Relaxed surfaces of SnRh2In2 (P-3m1)

Miller indices refer to the conventional cell with roughly a = 4.5 Å, c = 5.5 Å. A slab's termination, or an adsorbate's site, needn't be the most stable one. Unless it was free, the lattice is the bulk crystal's, which may come from another functional.

A (01-11) slab (6 In, 6 Rh and 3 Sn atoms), relaxed in RPBE:
15
Lattice="4.5411 0 0 -2.2705 6.8844 0 0 0 22.7723" pbc="T T F"
In 2.271 3.838 7.262
Rh 0 5.487 7.724
Sn 0 0.114 7.999
Rh 2.271 1.436 8.801
In 0 3.162 9.168
In 0 5.975 10.413
Rh 0 0.837 10.743
Sn 2.271 2.247 11.386
Rh 0 3.656 12.029
In 2.271 5.403 12.359
In 0 1.331 13.605
Rh 2.271 3.057 13.971
Sn 0 4.38 14.773
Rh 2.271 5.891 15.049
In 2.271 0.655 15.51

A (01-11) slab with C added as an adsorbate (1 C, 12 In, 12 Rh and 6 Sn atoms), relaxed in RPBE with the first 18 atoms held:
31
Lattice="2.2705 6.8844 0 -9.0822 0 0 0 0 22.7723" pbc="T T F"
In -6.812 3.838 6.012
In -2.271 3.838 6.012
Rh -4.541 5.487 6.474
Rh 0 5.487 6.474
Sn -4.541 0.114 6.749
Sn 0 0.114 6.749
Rh -6.812 1.436 7.551
Rh -2.271 1.436 7.551
In -4.541 3.162 7.918
In 0 3.162 7.918
In -4.541 5.975 9.163
In 0 5.975 9.163
Rh -4.541 0.837 9.493
Rh 0 0.837 9.493
Sn -6.812 2.247 10.136
Sn -2.271 2.247 10.136
Rh -4.541 3.656 10.779
Rh 0 3.656 10.779
In -6.83 5.348 11.067
In -2.219 5.448 11.119
In -0.301 1.234 12.27
In -4.422 1.368 12.361
Rh -6.71 3.044 12.755
Rh -2.305 3.247 12.773
Sn -4.55 4.547 13.452
Sn 0.086 3.917 13.631
Rh -7.085 5.93 13.821
Rh -1.646 6.038 13.849
C 0.176 6.284 14.029
In -6.911 0.7 14.126
In -2.673 1.642 15.075

A (01-11) slab with C added as an adsorbate (1 C, 12 In, 12 Rh and 6 Sn atoms), relaxed in RPBE with the first 18 atoms held:
31
Lattice="2.2705 6.8844 0 -9.0822 0 0 0 0 22.7723" pbc="T T F"
In -6.812 3.838 6.012
In -2.271 3.838 6.012
Rh -4.541 5.487 6.474
Rh 0 5.487 6.474
Sn -4.541 0.114 6.749
Sn 0 0.114 6.749
Rh -6.812 1.436 7.551
Rh -2.271 1.436 7.551
In -4.541 3.162 7.918
In 0 3.162 7.918
In -4.541 5.975 9.163
In 0 5.975 9.163
Rh -4.541 0.837 9.493
Rh 0 0.837 9.493
Sn -6.812 2.247 10.136
Sn -2.271 2.247 10.136
Rh -4.541 3.656 10.779
Rh 0 3.656 10.779
In -6.812 5.409 11.115
In -2.274 5.415 11.077
In -4.545 1.333 12.357
In -0.007 1.32 12.361
Rh -2.261 3.004 12.745
Rh -6.827 3.053 12.922
Sn -4.397 4.473 13.392
Sn -0.148 4.516 13.391
Rh -2.279 5.992 13.854
Rh -6.828 5.843 14.051
In -2.279 0.726 14.347
In -6.828 0.609 14.373
C -6.824 4.053 14.481

A (01-11) slab (12 In, 12 Rh and 6 Sn atoms), relaxed in RPBE with the first 18 atoms held:
30
Lattice="2.2705 6.8844 0 -9.0822 0 0 0 0 22.7723" pbc="T T F"
In -6.812 3.838 6.012
In -2.271 3.838 6.012
Rh -4.541 5.487 6.474
Rh 0 5.487 6.474
Sn -4.541 0.114 6.749
Sn 0 0.114 6.749
Rh -6.812 1.436 7.551
Rh -2.271 1.436 7.551
In -4.541 3.162 7.918
In 0 3.162 7.918
In -4.541 5.975 9.163
In 0 5.975 9.163
Rh -4.541 0.837 9.493
Rh 0 0.837 9.493
Sn -6.812 2.247 10.136
Sn -2.271 2.247 10.136
Rh -4.541 3.656 10.779
Rh 0 3.656 10.779
In -6.812 5.404 11.103
In -2.271 5.403 11.103
In -4.545 1.333 12.357
In -0.006 1.335 12.358
Rh -6.816 3.053 12.713
Rh -2.276 3.053 12.713
Sn -4.548 4.386 13.518
Sn -0.006 4.389 13.515
Rh -6.817 5.894 13.793
Rh -2.276 5.893 13.793
In -6.814 0.64 14.25
In -2.274 0.64 14.254

A (01-11) slab with CH3 added as an adsorbate (1 C, 3 H, 12 In, 12 Rh and 6 Sn atoms), relaxed in RPBE with the first 18 atoms held:
34
Lattice="2.2705 6.8844 0 -9.0822 0 0 0 0 22.7723" pbc="T T F"
In -6.812 3.838 6.012
In -2.271 3.838 6.012
Rh -4.541 5.487 6.474
Rh 0 5.487 6.474
Sn -4.541 0.114 6.749
Sn 0 0.114 6.749
Rh -6.812 1.436 7.551
Rh -2.271 1.436 7.551
In -4.541 3.162 7.918
In 0 3.162 7.918
In -4.541 5.975 9.163
In 0 5.975 9.163
Rh -4.541 0.837 9.493
Rh 0 0.837 9.493
Sn -6.812 2.247 10.136
Sn -2.271 2.247 10.136
Rh -4.541 3.656 10.779
Rh 0 3.656 10.779
In -6.822 5.405 11.078
In -2.262 5.404 11.082
In -4.643 1.338 12.397
In 0.1 1.325 12.376
Rh -2.283 3.046 12.701
Rh -6.809 3.087 12.695
Sn -0.009 4.342 13.53
Sn -4.543 4.449 13.477
Rh -6.852 5.882 13.748
Rh -2.239 5.875 13.747
In -2.265 0.64 14.134
In -6.82 0.706 14.48
C -6.81 1.057 16.674
H -5.887 1.588 16.942
H -7.683 1.669 16.935
H -6.855 0.095 17.201

A (01-11) slab with CH3 added as an adsorbate (1 C, 3 H, 12 In, 12 Rh and 6 Sn atoms), relaxed in RPBE with the first 18 atoms held:
34
Lattice="2.2705 6.8844 0 -9.0822 0 0 0 0 22.7723" pbc="T T F"
In -6.812 3.838 6.012
In -2.271 3.838 6.012
Rh -4.541 5.487 6.474
Rh 0 5.487 6.474
Sn -4.541 0.114 6.749
Sn 0 0.114 6.749
Rh -6.812 1.436 7.551
Rh -2.271 1.436 7.551
In -4.541 3.162 7.918
In 0 3.162 7.918
In -4.541 5.975 9.163
In 0 5.975 9.163
Rh -4.541 0.837 9.493
Rh 0 0.837 9.493
Sn -6.812 2.247 10.136
Sn -2.271 2.247 10.136
Rh -4.541 3.656 10.779
Rh 0 3.656 10.779
In -6.813 5.414 11.146
In -2.27 5.397 11.086
In -4.539 1.333 12.346
In -0.01 1.303 12.371
Rh -6.822 3.049 12.69
Rh -2.267 3.045 12.723
Sn -4.548 4.394 13.484
Sn -0.004 4.397 13.487
Rh -2.277 5.893 13.771
Rh -6.817 5.849 14.072
In -6.806 0.643 14.229
In -2.282 0.649 14.252
C -6.814 5.303 16.144
H -6.839 4.209 16.223
H -5.908 5.683 16.629
H 1.39 5.726 16.645
